Relaxed point defects in Y2W3O12 (Pbcn)

Each is one defect in a periodic cell, named by the atoms that it adds and removes. Nearby atoms may have rearranged, and its site needn't be the most stable one. Unless it was free, the lattice is the bulk crystal's, which may come from another functional.

One interstitial Cu atom (CuO48W12Y8, charge +1), relaxed in r2SCAN:
69
Lattice="0 10.0505 0 0 0 10.1587 14.0502 0 0" pbc="T T T"
O 3.688 3.212 0.205
O 3.356 8.254 0.208
Y 8.61 2.508 0.264
Y 12.42 7.572 0.251
O 6.555 3.259 0.73
O 0.493 8.098 0.69
O 1.88 0.612 0.87
O 5.022 5.716 0.903
W 4.98 3.96 1.178
W 2.011 8.912 1.165
O 0.833 3.763 1.331
O 6.264 8.847 1.297
O 12.659 5.676 1.644
Cu 10.968 4.885 1.661
O 8.251 0.89 1.769
O 9.428 3.897 1.988
O 11.849 8.592 2.161
W 13.991 4.736 2.502
W 7.077 9.83 2.535
O 4.687 3.64 2.903
O 2.307 8.627 2.895
O 1.054 5.867 3.279
O 5.859 0.747 3.396
O 13.285 3.665 3.719
O 7.93 8.772 3.684
W 9.06 3.968 3.801
W 12.065 8.932 3.897
O 7.522 3.164 4.126
O 12.052 0.641 4.169
O 8.933 5.658 4.293
O 13.621 8.267 4.43
Y 5.365 2.507 4.718
O 10.359 3.201 4.727
Y 1.687 7.515 4.757
O 10.754 8.169 4.83
O 3.319 1.835 5.275
O 3.714 6.771 5.305
Y 12.4 2.46 5.413
Y 8.694 7.595 5.435
O 0.452 1.743 5.78
O 6.582 6.902 5.795
O 5.213 4.357 5.957
O 2.034 9.362 5.959
W 2.033 1.069 6.24
W 5.063 6.106 6.263
O 6.167 1.32 6.43
O 0.863 6.241 6.405
O 12.848 4.22 6.737
O 8.23 9.353 6.723
O 11.698 1.422 7.267
O 9.393 6.576 7.348
W 7.008 0.262 7.583
W 14.028 5.249 7.585
O 2.308 1.386 7.97
O 4.793 6.385 7.999
O 5.846 9.225 8.373
O 1.126 4.206 8.454
O 13.167 6.294 8.746
O 7.841 1.248 8.811
W 11.986 1.122 8.997
W 9.061 6.085 9.022
O 8.912 4.316 9.114
O 11.965 9.408 9.283
O 13.565 1.788 9.449
O 7.537 6.827 9.539
Y 1.659 2.481 9.807
Y 5.399 7.553 9.831
O 10.722 1.913 9.972
O 10.394 6.568 10.14

One interstitial Cu atom (CuO48W12Y8, charge +3), loosely relaxed in r2SCAN:
69
Lattice="0 10.0505 0 0 0 10.1587 14.0502 0 0" pbc="T T T"
O 3.37 8.392 0.238
Y 8.623 2.321 0.347
O 3.719 3.251 0.252
Y 12.547 7.695 0.286
O 6.636 3.254 0.662
O 0.538 8.23 0.716
O 5.135 5.728 0.841
Cu 10.514 5.043 0.888
O 1.905 0.736 1.012
W 5.072 3.978 1.154
W 2.049 9.029 1.237
O 0.599 3.85 1.278
O 6.257 8.796 1.268
O 12.186 5.556 1.564
O 8.294 0.768 1.808
O 9.777 3.756 2.016
O 11.91 8.524 2.243
W 13.662 4.751 2.422
W 7.05 9.745 2.535
O 4.84 3.678 2.89
O 2.318 8.634 2.947
O 0.599 5.999 3.181
O 5.854 0.701 3.368
O 13.061 3.653 3.653
O 7.869 8.661 3.68
W 9.204 3.902 3.8
O 7.637 3.13 4.011
W 12.047 8.939 3.978
O 11.996 0.655 4.195
O 9.062 5.608 4.203
O 13.595 8.337 4.588
Y 5.429 2.474 4.704
Y 1.632 7.492 4.76
O 10.376 3.179 4.889
O 10.721 8.169 4.884
O 3.667 6.686 5.248
O 3.415 1.766 5.337
Y 8.662 7.523 5.378
Y 12.456 2.43 5.468
O 0.52 1.754 5.728
O 6.561 6.815 5.712
O 5.193 4.299 5.969
O 2.026 9.333 5.982
W 5.03 6.057 6.21
W 2.07 1.045 6.26
O 6.362 1.259 6.341
O 0.835 6.251 6.442
O 12.873 4.198 6.804
O 8.273 9.159 6.82
O 11.708 1.406 7.292
O 9.349 6.287 7.279
W 7.108 0.225 7.571
W 14.032 5.26 7.641
O 4.787 6.416 7.939
O 2.27 1.388 7.997
O 5.875 9.313 8.406
O 1.16 4.246 8.493
O 7.993 1.24 8.753
O 13.157 6.277 8.836
W 12.002 1.162 9.022
W 9.049 6.185 8.997
O 13.604 1.779 9.442
O 7.539 6.944 9.395
O 11.913 9.454 9.361
O 9.143 4.493 9.704
Y 1.681 2.532 9.846
Y 5.3 7.601 9.772
O 10.768 2.046 9.968
O 10.429 6.763 10.073

One interstitial Cu atom (CuO48W12Y8, charge -1), relaxed in r2SCAN:
69
Lattice="0 10.0505 0 0 0 10.1587 14.0502 0 0" pbc="T T T"
O 3.722 3.222 0.161
Y 8.717 2.588 0.328
O 0.706 7.809 0.27
O 3.413 8.362 0.297
Y 12.509 7.613 0.442
O 1.896 0.59 0.746
O 6.573 3.249 0.689
O 5.07 5.716 0.858
W 5.01 3.961 1.143
W 1.882 8.859 1.113
O 0.935 3.62 1.428
O 6.227 8.828 1.402
O 8.229 0.867 1.701
O 13.027 5.769 1.674
Cu 13.684 0.067 2.013
O 9.329 3.707 2.185
O 11.341 8.224 2.269
W 0.04 4.663 2.563
W 7.072 9.874 2.561
O 2.157 8.429 2.83
O 4.717 3.656 2.875
O 5.882 0.845 3.407
O 1.192 5.607 3.54
O 13.095 3.643 3.632
O 7.937 8.87 3.74
W 12.028 8.903 3.784
W 9.037 4.003 3.918
O 11.984 0.644 4.088
O 9.003 5.755 4.225
O 7.47 3.293 4.367
O 13.5 8.078 4.379
Y 5.356 2.575 4.744
Y 1.568 7.47 4.761
O 10.311 3.243 4.897
O 10.763 8.37 4.969
O 3.311 1.823 5.202
O 3.681 6.872 5.325
Y 12.347 2.433 5.352
Y 8.753 7.641 5.426
O 0.441 1.78 5.683
O 6.566 6.934 5.722
O 1.96 9.38 5.905
O 5.103 4.428 5.973
W 2.001 1.087 6.168
W 5.04 6.191 6.248
O 6.127 1.367 6.465
O 0.792 6.337 6.537
O 12.875 4.188 6.719
O 8.175 9.369 6.776
O 11.726 1.374 7.242
O 9.311 6.527 7.289
W 7.012 0.353 7.632
W 13.954 5.263 7.652
O 2.277 1.43 7.891
O 4.818 6.508 7.987
O 1.093 4.262 8.53
O 5.858 9.372 8.507
O 7.885 1.395 8.779
O 12.988 6.224 8.788
W 12.033 1.073 8.969
W 9.083 6.219 9.031
O 12.118 9.37 9.236
O 9.024 4.454 9.311
O 13.578 1.833 9.404
O 7.541 6.95 9.541
Y 1.661 2.481 9.802
O 10.716 1.792 9.938
Y 5.388 7.624 9.868
O 10.412 6.931 9.953

One interstitial Cu atom (CuO48W12Y8, atomic moments summing to 0.8 μB), loosely relaxed in r2SCAN:
69
Lattice="0 10.0505 0 0 0 10.1587 14.0502 0 0" pbc="T T T"
O 3.717 3.21 0.227
Y 12.403 7.569 0.245
O 3.333 8.25 0.219
Y 8.679 2.545 0.345
O 0.477 8.132 0.725
O 6.582 3.27 0.752
O 1.889 0.633 0.867
O 5.036 5.717 0.923
W 5.008 3.96 1.208
W 2.004 8.934 1.178
O 0.892 3.757 1.325
O 6.208 8.843 1.331
O 12.75 5.701 1.631
Cu 11.148 4.769 1.741
O 8.22 0.877 1.764
O 9.588 3.85 2
O 11.761 8.586 2.135
W 0.014 4.741 2.499
W 7.028 9.855 2.546
O 4.716 3.645 2.932
O 2.303 8.658 2.909
O 1.15 5.854 3.269
O 5.819 0.793 3.394
O 13.349 3.687 3.723
O 7.87 8.812 3.708
W 9.01 3.939 3.823
W 12.039 8.9 3.872
O 8.792 5.728 4.042
O 12.167 0.598 4.152
O 13.566 8.127 4.356
O 7.483 3.209 4.452
O 10.366 3.048 4.647
Y 5.42 2.533 4.79
Y 1.658 7.532 4.752
O 10.711 8.222 4.84
O 3.316 1.814 5.265
O 3.683 6.826 5.302
Y 8.641 7.497 5.339
Y 12.334 2.479 5.363
O 0.453 1.82 5.788
O 6.533 6.853 5.844
O 1.926 9.385 5.942
O 5.049 4.366 6.033
W 2.01 1.093 6.23
W 4.984 6.121 6.301
O 0.847 6.25 6.397
O 6.171 1.286 6.492
O 12.839 4.225 6.736
O 8.197 9.258 6.756
O 11.728 1.419 7.246
O 9.34 6.439 7.219
W 7.05 0.245 7.633
W 14.032 5.239 7.577
O 2.318 1.385 7.964
O 4.684 6.436 8.028
O 1.158 4.203 8.421
O 5.866 9.26 8.467
O 7.92 1.246 8.83
O 13.195 6.272 8.765
W 9.042 6.104 8.937
W 12.035 1.12 8.97
O 8.963 4.346 9.183
O 12.105 9.407 9.239
O 13.588 1.843 9.435
O 7.494 6.825 9.424
Y 1.696 2.491 9.787
Y 5.393 7.559 9.848
O 10.363 6.778 9.945
O 10.739 1.835 9.957

One interstitial Cu atom (CuO48W12Y8, charge +2, atomic moments summing to 1 μB), loosely relaxed in r2SCAN:
69
Lattice="0 10.0505 0 0 0 10.1587 14.0502 0 0" pbc="T T T"
O 3.377 8.373 0.239
O 3.712 3.25 0.251
Y 12.522 7.665 0.289
Y 8.626 2.359 0.354
O 6.614 3.243 0.672
O 0.533 8.223 0.69
Cu 10.553 5.018 0.899
O 5.125 5.725 0.859
O 1.908 0.722 0.99
W 5.057 3.974 1.166
W 2.043 9.016 1.221
O 0.677 3.846 1.29
O 6.26 8.792 1.279
O 12.293 5.539 1.523
O 8.283 0.78 1.805
O 9.707 3.757 2.044
O 11.911 8.528 2.24
W 13.73 4.76 2.421
W 7.05 9.755 2.54
O 4.816 3.67 2.901
O 2.305 8.637 2.935
O 0.669 6.005 3.19
O 5.843 0.707 3.366
O 13.102 3.666 3.647
O 7.87 8.683 3.697
W 9.169 3.9 3.817
W 12.042 8.945 3.975
O 7.606 3.12 4.055
O 11.982 0.66 4.185
O 9.03 5.611 4.214
O 13.589 8.347 4.591
Y 5.421 2.476 4.715
Y 1.629 7.51 4.766
O 10.368 3.183 4.886
O 10.714 8.175 4.88
O 3.405 1.775 5.337
O 3.659 6.686 5.252
Y 12.453 2.443 5.44
Y 8.661 7.515 5.39
O 0.514 1.755 5.726
O 6.546 6.835 5.719
O 5.194 4.306 5.976
O 2.035 9.339 5.984
W 5.023 6.062 6.217
W 2.063 1.048 6.259
O 6.355 1.258 6.354
O 0.833 6.253 6.431
O 12.868 4.201 6.794
O 8.274 9.165 6.832
O 11.731 1.405 7.28
O 9.359 6.309 7.276
W 7.103 0.223 7.585
W 14.03 5.259 7.629
O 4.77 6.414 7.948
O 2.269 1.386 7.998
O 5.866 9.306 8.41
O 1.163 4.247 8.481
O 7.977 1.235 8.775
O 13.159 6.284 8.816
W 12.008 1.158 9.015
W 9.061 6.168 9
O 7.529 6.904 9.4
O 11.941 9.453 9.353
O 13.597 1.796 9.456
O 9.149 4.462 9.623
Y 1.678 2.532 9.835
Y 5.325 7.586 9.779
O 10.758 2.022 9.958
O 10.406 6.797 10.064
